Relaxed structures from a DFT study of HfCp(NMe2)3 adsorbed on W(110), with half a layer of O in threefold hollows (2×1)

They can include metastable forms and reference structures, such as a clean host or a free molecule. Learned potentials proposed many of the starting structures, and made any amorphous part.

A slab (C11H23HfN3O8W64), relaxed in r2SCAN+rVV10 with the first 32 atoms held:
110
Lattice="10.9511 0 0 -3.6504 10.3248 0 0 0 32" pbc="T T F"
W 0.913 1.291 5
W 3.65 1.291 5
W 6.388 1.291 5
W 9.126 1.291 5
W 0 3.872 5
W 2.738 3.872 5
W 5.476 3.872 5
W 8.213 3.872 5
W -0.913 6.453 5
W 1.825 6.453 5
W 4.563 6.453 5
W 7.301 6.453 5
W -1.825 9.034 5
W 0.913 9.034 5
W 3.65 9.034 5
W 6.388 9.034 5
W 0 0 7.235
W 2.738 0 7.235
W 5.476 0 7.235
W 8.213 0 7.235
W -0.913 2.581 7.235
W 1.825 2.581 7.235
W 4.563 2.581 7.235
W 7.301 2.581 7.235
W -1.825 5.162 7.235
W 0.913 5.162 7.235
W 3.65 5.162 7.235
W 6.388 5.162 7.235
W -2.738 7.744 7.235
W 0 7.744 7.235
W 2.738 7.744 7.235
W 5.476 7.744 7.235
W 2.718 3.88 9.435
W 1.801 6.464 9.428
W 0.878 9.058 9.449
W 0.921 1.281 9.538
W 3.631 1.308 9.456
W 6.388 1.304 9.479
W 9.133 1.288 9.474
W -0.011 3.876 9.483
W 5.468 3.885 9.482
W 8.198 3.885 9.451
W -0.942 6.478 9.499
W 4.552 6.46 9.48
W 7.286 6.474 9.487
W 3.642 9.044 9.478
W 6.405 9.032 9.507
W -1.852 9.054 9.552
W 5.406 0.088 11.613
W 4.471 2.69 11.628
W 9.94 2.67 11.644
W 3.544 5.228 11.626
W 9.022 5.235 11.647
W 2.6 7.808 11.605
W 1.841 2.55 11.694
W 7.32 2.559 11.686
W 0.933 5.143 11.661
W 6.396 5.133 11.7
W -0.006 7.729 11.673
W 5.434 7.693 11.692
W 4.551 10.279 11.674
W 2.861 0.044 11.826
W 10.803 0.028 11.867
W 8.034 7.761 11.952
O 6.83 0.913 12.842
O 0.494 3.54 12.823
O 5.93 3.486 12.847
O 4.926 6.017 12.834
O -0.429 6.063 12.811
O 4.009 8.597 12.822
O 1.44 0.919 13.03
O -1.301 8.663 12.976
H 9.423 2.185 13.935
N 3.585 0.123 14.157
N 10.308 0.261 14.196
H 4.939 1.763 14.15
H 1.969 9.768 14.206
H 3.22 2.206 14.267
N 7.929 7.539 14.331
H 0.752 8.492 14.309
H 5.801 7.332 14.411
H 8.213 0.18 14.5
H 0.175 2.223 14.453
H 5.348 8.942 14.472
C 3.972 1.473 14.573
C 10.196 1.679 14.56
H 8.914 5.666 14.556
H 6.699 5.853 14.607
C 0.98 9.518 14.607
Hf -2.254 9.705 14.62
C 6.701 6.924 14.845
H -0.97 7.049 14.766
C 5.465 9.961 14.788
C -1.979 6.689 14.949
H 9.834 1.794 15.587
H 4.088 1.566 15.659
H 1.094 9.525 15.697
H 6.634 7.009 15.935
H 5.511 9.976 15.88
H -2.152 6.63 16.029
H 1.655 1.925 16.662
C 1.579 0.853 16.767
C 0.394 0.108 16.931
H 3.695 0.201 16.853
C -0.997 10.268 16.853
H 10.355 0.519 16.992
C -1.51 8.97 16.979
C -2.925 9.073 17.03
H -0.923 8.071 17.078
H 7.33 8.264 17.178

A slab (C11H23HfN3O8W64), relaxed in r2SCAN+rVV10 with the first 32 atoms held:
110
Lattice="10.9511 0 0 -3.6504 10.3248 0 0 0 32" pbc="T T F"
W 0.913 1.291 5
W 3.65 1.291 5
W 6.388 1.291 5
W 9.126 1.291 5
W 0 3.872 5
W 2.738 3.872 5
W 5.476 3.872 5
W 8.213 3.872 5
W -0.913 6.453 5
W 1.825 6.453 5
W 4.563 6.453 5
W 7.301 6.453 5
W -1.825 9.034 5
W 0.913 9.034 5
W 3.65 9.034 5
W 6.388 9.034 5
W 0 0 7.235
W 2.738 0 7.235
W 5.476 0 7.235
W 8.213 0 7.235
W -0.913 2.581 7.235
W 1.825 2.581 7.235
W 4.563 2.581 7.235
W 7.301 2.581 7.235
W -1.825 5.162 7.235
W 0.913 5.162 7.235
W 3.65 5.162 7.235
W 6.388 5.162 7.235
W -2.738 7.744 7.235
W 0 7.744 7.235
W 2.738 7.744 7.235
W 5.476 7.744 7.235
W 3.631 1.294 9.446
W 6.373 9.054 9.447
W 0.902 1.298 9.487
W 6.373 1.303 9.503
W 9.099 1.303 9.454
W -0.009 3.88 9.486
W 2.733 3.887 9.475
W 5.451 3.899 9.525
W 8.176 3.887 9.463
W 1.839 6.449 9.472
W -0.917 6.463 9.479
W 4.573 6.455 9.533
W 7.274 6.466 9.472
W -1.834 9.042 9.489
W 0.901 9.044 9.453
W 3.643 9.045 9.495
W 4.451 2.642 11.636
W 9.913 2.64 11.644
W 9.036 5.242 11.609
W 2.65 7.818 11.641
W 8.127 7.852 11.645
W 5.381 0.075 11.667
W 10.845 0.078 11.655
W 1.816 2.532 11.681
W 7.281 2.572 11.72
W 0.928 5.107 11.676
W 0.035 7.713 11.686
W 5.494 7.736 11.707
W -0.89 10.297 11.695
W 4.567 10.308 11.709
W 3.511 5.152 11.893
W 6.475 5.19 11.867
O 1.335 0.881 12.849
O 0.376 3.45 12.83
O -0.441 6.04 12.818
O -1.35 8.658 12.845
O 6.815 0.911 12.873
O 5.835 3.473 12.929
O 4.091 8.662 12.857
O 5.06 6.178 13.026
H -1.908 6.592 14.034
H 3.828 2.639 14.239
H 2.066 2.893 14.177
N 3.218 4.694 14.179
N 7.32 5.353 14.24
H 7.522 7.48 14.27
H 7.809 3.284 14.431
H 9.201 4.369 14.439
H 1.106 4.872 14.373
H 1.958 6.414 14.401
C 8.081 6.58 14.538
C 3.011 3.283 14.568
C 2.012 5.375 14.715
H 6.086 2.401 14.755
C 8.159 4.258 14.765
H 5.631 8.583 14.843
Hf 5.223 5.394 15.072
H 3.148 7.768 15.19
H 8.321 6.632 15.604
C 5.305 7.902 15.616
H 2.948 3.198 15.66
C 5.81 2.399 15.803
H 1.994 5.325 15.808
C 3.982 7.452 15.792
H 5.024 1.641 15.931
H 8.152 4.262 15.863
N 5.347 3.705 16.271
H 6.676 2.061 16.39
C 6.101 7.308 16.617
H 7.148 7.48 16.785
C 3.966 6.566 16.899
H 3.103 6.063 17.305
C 5.282 6.484 17.405
C 4.871 3.479 17.631
H 4.194 2.613 17.654
H 4.325 4.322 18.039
H 5.617 5.903 18.247
H 5.703 3.241 18.311

A slab (C11H23HfN3O8W64), relaxed in r2SCAN+rVV10 with the first 32 atoms held:
110
Lattice="10.9511 0 0 -3.6504 10.3248 0 0 0 32" pbc="T T F"
W 0.913 1.291 5
W 3.65 1.291 5
W 6.388 1.291 5
W 9.126 1.291 5
W 0 3.872 5
W 2.738 3.872 5
W 5.476 3.872 5
W 8.213 3.872 5
W -0.913 6.453 5
W 1.825 6.453 5
W 4.563 6.453 5
W 7.301 6.453 5
W -1.825 9.034 5
W 0.913 9.034 5
W 3.65 9.034 5
W 6.388 9.034 5
W 0 0 7.235
W 2.738 0 7.235
W 5.476 0 7.235
W 8.213 0 7.235
W -0.913 2.581 7.235
W 1.825 2.581 7.235
W 4.563 2.581 7.235
W 7.301 2.581 7.235
W -1.825 5.162 7.235
W 0.913 5.162 7.235
W 3.65 5.162 7.235
W 6.388 5.162 7.235
W -2.738 7.744 7.235
W 0 7.744 7.235
W 2.738 7.744 7.235
W 5.476 7.744 7.235
W 0.905 1.302 9.502
W 3.632 1.302 9.46
W 6.379 1.301 9.498
W 9.111 1.304 9.463
W -0.008 3.882 9.499
W 2.722 3.888 9.461
W 5.464 3.882 9.499
W 8.196 3.883 9.458
W -0.922 6.462 9.498
W 1.809 6.466 9.466
W 4.553 6.463 9.498
W 7.283 6.462 9.454
W -1.837 9.048 9.5
W 0.895 9.044 9.46
W 3.641 9.044 9.5
W 6.372 9.051 9.458
W 8.113 7.822 11.649
W 5.368 0.085 11.661
W 10.84 0.071 11.693
W 1.838 2.551 11.711
W 7.314 2.558 11.717
W 4.463 2.663 11.661
W 9.937 2.667 11.661
W 0.918 5.136 11.712
W 6.405 5.135 11.703
W 3.545 5.242 11.68
W 9.023 5.246 11.667
W 0.007 7.718 11.716
W 5.489 7.717 11.696
W 2.63 7.826 11.673
W -0.902 10.296 11.716
W 4.566 10.302 11.71
O 1.362 0.919 12.869
O 6.797 0.907 12.859
O 0.43 3.484 12.861
O 5.895 3.486 12.867
O -0.484 6.067 12.867
O 5.018 6.083 12.854
O -1.41 8.64 12.868
O 4.104 8.658 12.86
H 6.468 10.076 13.841
H 2.944 5.089 14.097
H 2.133 7.364 14.189
H 7.824 6.841 14.587
H 7.878 0.333 14.826
H 7.596 9.105 14.835
H 6.181 4.748 14.862
C 6.774 9.813 14.916
C 3.166 5.168 15.196
H -0.153 0.447 15.304
C 2.404 7.395 15.271
H 3.967 4.463 15.41
C 7.396 6.492 15.517
H 2.638 8.437 15.505
N 3.507 6.508 15.555
N 5.657 9.312 15.63
H 2.238 4.83 15.682
C 6.54 5.379 15.661
C 8.316 0.045 15.791
H 1.49 7.106 15.812
H 8.775 0.944 16.226
Hf 5.178 7.417 16.365
H 3.858 10.052 16.453
C 7.614 7.051 16.801
C 6.22 5.252 17.034
H -2.734 7.92 17.02
H 5.568 4.507 17.468
C 6.89 6.281 17.741
H 2.678 6.709 18.119
N 4.295 8.042 18.091
H 5.808 9.462 18.431
H 6.841 6.457 18.806
C 3.181 7.421 18.774
C 4.968 8.995 18.951
H 2.445 8.173 19.094
H 4.284 9.799 19.264
H 3.503 6.883 19.68
H 5.353 8.523 19.868

A slab (C11H23HfN3O8W64), relaxed in r2SCAN+rVV10 with the first 32 atoms held:
110
Lattice="10.9511 0 0 -3.6504 10.3248 0 0 0 32" pbc="T T F"
W 0.913 1.291 5
W 3.65 1.291 5
W 6.388 1.291 5
W 9.126 1.291 5
W 0 3.872 5
W 2.738 3.872 5
W 5.476 3.872 5
W 8.213 3.872 5
W -0.913 6.453 5
W 1.825 6.453 5
W 4.563 6.453 5
W 7.301 6.453 5
W -1.825 9.034 5
W 0.913 9.034 5
W 3.65 9.034 5
W 6.388 9.034 5
W 0 0 7.235
W 2.738 0 7.235
W 5.476 0 7.235
W 8.213 0 7.235
W -0.913 2.581 7.235
W 1.825 2.581 7.235
W 4.563 2.581 7.235
W 7.301 2.581 7.235
W -1.825 5.162 7.235
W 0.913 5.162 7.235
W 3.65 5.162 7.235
W 6.388 5.162 7.235
W -2.738 7.744 7.235
W 0 7.744 7.235
W 2.738 7.744 7.235
W 5.476 7.744 7.235
W 3.639 1.311 9.446
W 8.193 3.876 9.441
W 0.905 1.304 9.486
W 6.38 1.298 9.492
W 9.108 1.297 9.454
W -0.01 3.876 9.486
W 2.721 3.886 9.454
W 5.462 3.885 9.495
W -0.93 6.47 9.482
W 1.821 6.466 9.472
W 4.537 6.474 9.53
W 7.27 6.469 9.461
W -1.819 9.049 9.485
W 0.919 9.036 9.469
W 3.659 9.027 9.536
W 6.381 9.035 9.482
W 5.383 0.097 11.628
W 10.857 0.121 11.639
W 4.466 2.673 11.647
W 8.992 5.221 11.61
W 1.856 2.566 11.693
W 7.324 2.555 11.695
W 9.949 2.659 11.66
W 0.905 5.126 11.692
W 6.369 5.129 11.697
W 3.531 5.281 11.691
W -0.018 7.707 11.672
W 8.129 7.785 11.73
W -0.892 10.299 11.675
W 4.56 10.271 11.712
W 5.551 7.749 11.825
W 2.58 7.772 11.859
O 1.397 0.932 12.837
O 6.862 0.933 12.841
O -0.54 6.02 12.807
O 0.431 3.475 12.86
O 5.914 3.473 12.854
O -1.312 8.672 12.876
O 5.006 6.051 12.996
O 4.154 8.567 13.098
N 7.041 7.894 13.557
H 6.657 9.977 13.834
H 7.274 5.83 14.081
H 3.219 3.85 14.237
N 1.862 7.882 14.244
C 7.167 9.132 14.332
H 0.763 9.693 14.276
H 2.522 9.909 14.307
C 7.425 6.825 14.501
H -2.737 9.394 14.494
H 0.615 6.19 14.601
H 4.473 10.217 14.584
Hf 3.878 7.06 14.671
H -0.214 7.741 14.657
C 1.713 9.288 14.658
H 8.488 6.918 14.757
C 0.717 7.222 14.9
H 5.704 4.427 15.008
C 3.494 4.502 15.055
H 6.66 9.013 15.29
H 6.842 6.918 15.425
C 4.807 4.794 15.478
C 4.517 10.03 15.65
H 1.68 9.36 15.754
H 1.531 5.082 15.888
C 2.601 5.169 15.915
H 9.094 0.157 16.029
H 0.852 7.279 15.988
N 4.455 8.604 15.988
H 7.344 0.252 16.127
C 4.726 5.659 16.584
C 3.351 5.905 16.852
H 5.57 6.041 17.135
C 4.757 8.59 17.418
H 2.943 6.508 17.648
H 5.781 8.952 17.602
H 4.662 7.62 17.884
H 4.088 9.279 17.954

A slab (C11H23HfN3O8W64), relaxed in rev-vdW-DF2 with the first 32 atoms held:
110
Lattice="10.9873 0 0 -3.6624 10.3589 0 0 0 32.1056" pbc="T T F"
W 0.916 1.295 5.017
W 3.662 1.295 5.017
W 6.409 1.295 5.017
W 9.156 1.295 5.017
W 0 3.885 5.017
W 2.747 3.885 5.017
W 5.494 3.885 5.017
W 8.24 3.885 5.017
W -0.916 6.474 5.017
W 1.831 6.474 5.017
W 4.578 6.474 5.017
W 7.325 6.474 5.017
W -1.831 9.064 5.017
W 0.916 9.064 5.017
W 3.662 9.064 5.017
W 6.409 9.064 5.017
W 0 0 7.259
W 2.747 0 7.259
W 5.494 0 7.259
W 8.24 0 7.259
W -0.916 2.59 7.259
W 1.831 2.59 7.259
W 4.578 2.59 7.259
W 7.325 2.59 7.259
W -1.831 5.179 7.259
W 0.916 5.179 7.259
W 3.662 5.179 7.259
W 6.409 5.179 7.259
W -2.747 7.77 7.259
W 0 7.77 7.259
W 2.747 7.77 7.259
W 5.494 7.77 7.259
W 0.904 1.303 9.516
W 3.642 1.3 9.475
W 6.393 1.307 9.531
W 9.129 1.31 9.482
W -0.011 3.892 9.514
W 2.742 3.903 9.504
W 8.201 3.901 9.491
W -0.921 6.485 9.506
W 1.844 6.472 9.5
W 7.295 6.489 9.503
W -1.841 9.072 9.518
W 0.903 9.076 9.481
W 3.653 9.075 9.523
W 6.393 9.086 9.475
W 5.47 3.916 9.557
W 4.585 6.475 9.565
W 9.06 5.269 11.643
W 5.393 0.083 11.703
W 10.876 0.087 11.694
W 1.814 2.546 11.714
W 4.458 2.658 11.674
W 9.942 2.656 11.681
W 0.924 5.129 11.707
W 0.029 7.744 11.719
W 2.654 7.848 11.677
W 5.507 7.767 11.738
W 8.149 7.887 11.681
W -0.899 10.337 11.73
W 4.576 10.35 11.739
W 7.3 2.586 11.751
W 3.513 5.173 11.944
W 6.485 5.212 11.907
O 1.341 0.89 12.897
O 6.838 0.919 12.916
O 0.376 3.469 12.876
O -0.447 6.067 12.86
O -1.355 8.691 12.89
O 4.103 8.7 12.895
O 5.86 3.481 12.965
O 5.071 6.212 13.072
H -1.906 6.593 14.12
H 2.059 2.943 14.246
N 3.214 4.754 14.244
H 3.831 2.692 14.305
N 7.322 5.392 14.342
H 7.568 7.524 14.331
H 1.09 4.937 14.437
H 7.788 3.306 14.506
H 9.201 4.383 14.512
H 1.955 6.488 14.469
C 3.009 3.34 14.64
C 8.109 6.611 14.623
C 8.154 4.28 14.85
C 2.005 5.44 14.782
H 5.652 8.691 14.84
H 6.026 2.511 14.887
Hf 5.214 5.503 15.159
H 3.144 7.901 15.197
C 5.313 8.028 15.633
H 2.945 3.259 15.741
H 8.345 6.677 15.699
C 3.98 7.592 15.815
C 5.765 2.521 15.948
H 1.988 5.385 15.885
H 8.158 4.274 15.957
H 4.975 1.759 16.101
N 5.31 3.837 16.407
H 6.648 2.187 16.528
C 6.101 7.457 16.659
H 7.157 7.625 16.827
C 3.95 6.736 16.951
H 3.073 6.25 17.369
C 5.268 6.659 17.468
H 4.146 2.781 17.824
C 4.844 3.642 17.778
H 4.311 4.507 18.179
H 5.597 6.101 18.339
H 5.684 3.4 18.46

A slab (C11H23HfN3O8W64), relaxed in vdW-DF2 with the first 32 atoms held:
110
Lattice="11.2424 0 0 -3.7475 10.5994 0 0 0 32.8512" pbc="T T F"
W 0.937 1.325 5.133
W 3.747 1.325 5.133
W 6.558 1.325 5.133
W 9.369 1.325 5.133
W 0 3.975 5.133
W 2.811 3.975 5.133
W 5.622 3.975 5.133
W 8.431 3.975 5.133
W -0.937 6.625 5.133
W 1.873 6.625 5.133
W 4.684 6.625 5.133
W 7.495 6.625 5.133
W -1.874 9.274 5.133
W 0.937 9.274 5.133
W 3.747 9.274 5.133
W 6.558 9.274 5.133
W 0 0 7.427
W 2.811 0 7.427
W 5.622 0 7.427
W 8.431 0 7.427
W -0.937 2.65 7.427
W 1.873 2.65 7.427
W 4.684 2.65 7.427
W 7.495 2.65 7.427
W -1.874 5.299 7.427
W 0.937 5.299 7.427
W 3.747 5.299 7.427
W 6.558 5.299 7.427
W -2.811 7.95 7.427
W 0 7.95 7.427
W 2.811 7.95 7.427
W 5.622 7.95 7.427
W 0.927 1.334 9.74
W 3.729 1.333 9.705
W 9.343 1.339 9.704
W -0.008 3.982 9.743
W 2.807 3.998 9.732
W 8.402 3.987 9.705
W -0.943 6.634 9.731
W 1.892 6.619 9.732
W 7.471 6.646 9.704
W -1.882 9.285 9.745
W 0.922 9.286 9.704
W 6.538 9.299 9.698
W 6.544 1.333 9.755
W 5.6 4.008 9.773
W 4.691 6.633 9.789
W 3.74 9.285 9.751
W 4.548 2.733 11.949
W 9.224 5.398 11.926
W 8.326 8.056 11.947
W 5.508 0.082 11.981
W 11.118 0.094 11.964
W 1.87 2.598 11.995
W 7.494 2.628 12.022
W 10.162 2.724 11.966
W 0.951 5.24 11.994
W 0.039 7.913 11.998
W 5.65 7.924 12.016
W 2.706 8.027 11.954
W -0.9 10.564 12.015
W 4.702 10.575 12.02
W 6.583 5.297 12.059
W 3.574 5.288 12.322
O -0.483 6.193 13.138
O 1.373 0.902 13.174
O 6.99 0.925 13.194
O 0.389 3.542 13.166
O 6.059 3.578 13.22
O -1.41 8.869 13.166
O 4.205 8.884 13.18
O 5.31 6.332 13.412
N 3.297 4.978 14.611
H 3.849 2.901 14.732
H 2.096 3.185 14.723
H -1.813 6.748 14.82
H 1.173 5.286 14.863
H 2.125 6.775 14.876
C 3.059 3.567 15.072
H 8.038 7.807 15.055
C 2.119 5.732 15.181
H 7.979 3.609 15.316
H 9.435 4.594 15.251
N 7.627 5.721 15.317
H 5.913 9.044 15.266
H 6.096 2.855 15.401
C 8.525 6.898 15.406
H 3.374 8.293 15.525
C 8.43 4.527 15.684
Hf 5.482 5.853 15.661
C 5.524 8.424 16.057
H 3.037 3.536 16.166
C 4.17 8.008 16.189
H 2.139 5.681 16.274
H -2.39 7.066 16.445
C 5.82 2.843 16.453
H 5.016 2.104 16.575
H 8.546 4.442 16.776
N 5.383 4.18 16.931
H 6.682 2.486 17.033
C 6.251 7.897 17.158
C 4.068 7.212 17.367
H 7.295 8.048 17.364
H 3.17 6.763 17.758
C 5.36 7.145 17.96
H 4.138 3.189 18.342
C 4.879 4.001 18.307
H 4.4 4.896 18.691
H 5.626 6.63 18.867
H 5.692 3.721 18.994

A slab (C11H23HfN3O8W64), relaxed in rev-vdW-DF2 with the first 32 atoms held:
110
Lattice="10.9873 0 0 -3.6624 10.3589 0 0 0 32.1056" pbc="T T F"
W 0.916 1.295 5.017
W 3.662 1.295 5.017
W 6.409 1.295 5.017
W 9.156 1.295 5.017
W 0 3.885 5.017
W 2.747 3.885 5.017
W 5.494 3.885 5.017
W 8.24 3.885 5.017
W -0.916 6.474 5.017
W 1.831 6.474 5.017
W 4.578 6.474 5.017
W 7.325 6.474 5.017
W -1.831 9.064 5.017
W 0.916 9.064 5.017
W 3.662 9.064 5.017
W 6.409 9.064 5.017
W 0 0 7.259
W 2.747 0 7.259
W 5.494 0 7.259
W 8.24 0 7.259
W -0.916 2.59 7.259
W 1.831 2.59 7.259
W 4.578 2.59 7.259
W 7.325 2.59 7.259
W -1.831 5.179 7.259
W 0.916 5.179 7.259
W 3.662 5.179 7.259
W 6.409 5.179 7.259
W -2.747 7.77 7.259
W 0 7.77 7.259
W 2.747 7.77 7.259
W 5.494 7.77 7.259
W 0.908 1.308 9.515
W 3.65 1.317 9.474
W 6.4 1.302 9.52
W 9.136 1.302 9.485
W -0.011 3.888 9.515
W 2.729 3.899 9.482
W 5.479 3.898 9.524
W 8.219 3.891 9.47
W -0.935 6.491 9.511
W 1.827 6.489 9.5
W 7.292 6.493 9.491
W -1.825 9.078 9.512
W 0.921 9.067 9.497
W 6.401 9.064 9.513
W 4.551 6.496 9.561
W 3.67 9.054 9.567
W 9.018 5.244 11.649
W 5.399 0.101 11.662
W 10.891 0.128 11.672
W 1.857 2.576 11.726
W 7.344 2.567 11.728
W 4.476 2.686 11.682
W 9.978 2.675 11.699
W 0.903 5.145 11.724
W 6.382 5.149 11.731
W 3.537 5.301 11.728
W -0.021 7.734 11.703
W -0.899 10.336 11.707
W 4.571 10.305 11.747
W 8.155 7.817 11.764
W 2.586 7.802 11.896
W 5.561 7.776 11.869
O 1.401 0.933 12.882
O 6.888 0.94 12.886
O 0.437 3.488 12.906
O 5.936 3.486 12.899
O -0.535 6.042 12.853
O -1.315 8.704 12.916
O 5.014 6.072 13.04
O 4.159 8.593 13.152
N 7.067 7.907 13.601
H 6.681 9.996 13.894
H 7.303 5.826 14.098
H 3.298 3.827 14.205
N 1.829 7.926 14.308
H 0.766 9.771 14.302
C 7.184 9.14 14.395
H 2.542 9.947 14.356
C 7.429 6.823 14.544
H -2.749 9.401 14.572
H 0.526 6.26 14.67
Hf 3.845 7.073 14.719
C 1.708 9.343 14.705
H 4.528 10.225 14.661
H 8.49 6.922 14.839
H -0.254 7.848 14.754
C 3.509 4.486 15.046
C 0.67 7.293 14.979
H 5.73 4.463 15.131
H 6.667 9.007 15.355
H 6.81 6.894 15.457
C 4.79 4.809 15.551
C 4.522 10.037 15.736
H 1.473 5.01 15.751
H 1.658 9.429 15.807
C 2.544 5.128 15.853
H 0.826 7.335 16.073
N 4.396 8.611 16.072
H 9.116 0.102 16.159
H 7.355 0.259 16.183
C 4.62 5.662 16.662
C 3.219 5.874 16.847
H 5.425 6.059 17.273
C 4.596 8.588 17.525
H 2.745 6.458 17.631
H 5.625 8.911 17.786
H 4.424 7.618 17.987
H 3.912 9.31 18.014

A slab (C11H23HfN3O8W64), relaxed in vdW-DF2 with the first 32 atoms held:
110
Lattice="11.2424 0 0 -3.7475 10.5994 0 0 0 32.8512" pbc="T T F"
W 0.937 1.325 5.133
W 3.747 1.325 5.133
W 6.558 1.325 5.133
W 9.369 1.325 5.133
W 0 3.975 5.133
W 2.811 3.975 5.133
W 5.622 3.975 5.133
W 8.431 3.975 5.133
W -0.937 6.625 5.133
W 1.873 6.625 5.133
W 4.684 6.625 5.133
W 7.495 6.625 5.133
W -1.874 9.274 5.133
W 0.937 9.274 5.133
W 3.747 9.274 5.133
W 6.558 9.274 5.133
W 0 0 7.427
W 2.811 0 7.427
W 5.622 0 7.427
W 8.431 0 7.427
W -0.937 2.65 7.427
W 1.873 2.65 7.427
W 4.684 2.65 7.427
W 7.495 2.65 7.427
W -1.874 5.299 7.427
W 0.937 5.299 7.427
W 3.747 5.299 7.427
W 6.558 5.299 7.427
W -2.811 7.95 7.427
W 0 7.95 7.427
W 2.811 7.95 7.427
W 5.622 7.95 7.427
W 0.934 1.337 9.739
W 3.744 1.337 9.709
W 6.538 1.344 9.742
W 9.347 1.34 9.707
W -0.016 3.977 9.744
W 2.788 3.965 9.695
W 5.612 3.982 9.744
W 8.413 3.997 9.707
W 1.86 6.627 9.707
W 4.638 6.649 9.748
W 7.457 6.648 9.733
W 0.959 9.266 9.725
W 3.755 9.264 9.745
W 6.56 9.271 9.727
W -0.964 6.654 9.761
W -1.863 9.286 9.753
W 11.161 0.142 11.918
W 3.626 5.36 11.922
W 4.738 10.58 11.908
W 5.604 0.048 11.955
W 1.929 2.618 12.022
W 4.581 2.73 11.973
W 7.546 2.658 12.009
W 10.221 2.764 11.971
W 0.954 5.252 11.997
W 6.546 5.26 11.991
W 9.242 5.405 11.97
W 0.011 7.91 11.989
W -0.873 10.564 12.001
W 5.628 7.992 12.136
W 8.288 8.001 12.104
W 2.695 8.015 12.253
O 7.107 0.926 13.15
O 1.438 0.923 13.17
O 0.459 3.562 13.197
O 6.064 3.553 13.185
O -0.478 6.2 13.188
O 5.056 6.185 13.172
O -1.356 8.879 13.201
N 7.028 8.125 13.955
O 2.747 8.032 14.142
H 6.755 10.247 14.252
H 7.266 6.029 14.452
C 6.99 9.346 14.822
C 7.171 6.994 14.939
H 4.175 5.233 15.274
H -3.29 9.5 15.321
H 6.749 0.004 15.43
H 1.502 4.93 15.515
H 8.066 7.152 15.547
H 6.295 6.964 15.594
H -1.245 8.489 15.563
H 6.202 9.233 15.573
H -0.341 6.991 15.701
H 8.406 0.372 15.899
C 3.579 5.503 16.132
C -0.571 7.927 16.216
Hf 2.527 7.898 16.186
C 7.429 0.05 16.283
C 2.164 5.359 16.256
H 3.433 0.009 16.375
N 0.648 8.712 16.488
H 7.063 0.833 16.962
N 3.777 9.342 16.977
C 0.29 10.014 17.077
H -1.107 7.69 17.151
C 4.064 6.094 17.328
H 1.179 10.588 17.333
C 1.782 5.853 17.538
H 5.094 6.335 17.541
H 5.692 9.746 17.82
H 0.781 5.872 17.938
H -0.305 9.882 17.993
C 4.682 9.437 18.129
C 2.955 6.319 18.197
H 4.762 8.481 18.643
H 4.322 10.184 18.85
H 2.994 6.751 19.185
